Relaxed point defects in ZnAl4As4Se (R3m)

Each is one defect in a periodic cell, named by the atoms that it adds and removes. Nearby atoms may have rearranged, and its site needn't be the most stable one. Unless it was free, the lattice is the bulk crystal's, which may come from another functional.

One Al vacancy (Al27As28Se7Zn7, net moment 1.7 μB), relaxed in r2SCAN:
69
Lattice="8.0289 6.9532 0 -18.065 -3.4766 0 8.0289 4.6355 16.3809" pbc="T T T"
As -12.04 0.002 2.383
As -8.027 -0.004 2.374
As -4.016 0.001 2.386
As -6.02 3.479 2.382
As -2.002 3.481 2.38
As 2.008 3.478 2.394
As 8.028 6.955 2.382
Al -14.045 -1.157 3.189
Al -10.03 -1.156 3.194
Al -8.03 2.316 3.183
Al -4.011 2.322 3.187
Al 0 2.323 3.198
Al 2.003 5.796 3.199
Al 6.02 5.796 3.194
As -14.054 -1.155 5.669
As -8.032 2.317 5.663
As -4.018 2.325 5.664
As -0.005 2.321 5.675
As -2.012 5.802 5.674
As 2.004 5.801 5.675
As 6.016 5.799 5.671
Al -10.041 1.169 6.488
Al -6.024 1.166 6.49
Al -2.016 1.165 6.485
Al -4.015 4.639 6.488
Al -0.005 4.643 6.485
Al 4.009 4.638 6.487
Al 10.035 8.112 6.48
As -0.022 4.646 8.949
As 6.004 8.129 8.949
As 10.032 8.116 8.948
As -10.048 1.167 8.965
As -6.027 1.168 8.96
As -4.02 4.641 8.96
As 4.002 4.64 8.962
Al -12.056 0.002 9.781
Al -6.024 3.486 9.78
Al -2.013 3.483 9.82
Al 1.976 3.479 9.765
Al -0.006 6.962 9.776
Al 4.009 6.958 9.778
Al 8.014 6.983 9.761
As -5.989 3.472 12.25
As 1.99 3.491 12.22
As -4.017 6.941 12.25
As 8.023 6.945 12.217
As -0.029 6.972 12.245
As 4.007 6.953 12.246
As -1.847 3.391 12.252
Al -3.918 2.344 13.02
Al -2.001 5.705 13.017
Al 1.978 5.794 13.047
Al 6.021 5.801 13.05
Al -8.022 2.348 13.056
Al 12.01 9.268 13.051
Se 8.054 9.255 15.26
Se -3.984 2.309 15.447
Se -1.988 5.772 15.444
Se -8.022 2.335 15.468
Se 1.991 5.787 15.461
Se 6.028 5.811 15.463
Se 12.03 9.263 15.466
Zn 0 4.474 16.331
Zn -4.006 4.63 16.346
Zn -2.002 8.094 16.345
Zn 2.023 8.116 16.348
Zn 6.163 8.192 16.335
Zn 4.018 4.639 16.351
Zn 9.916 8.184 16.356
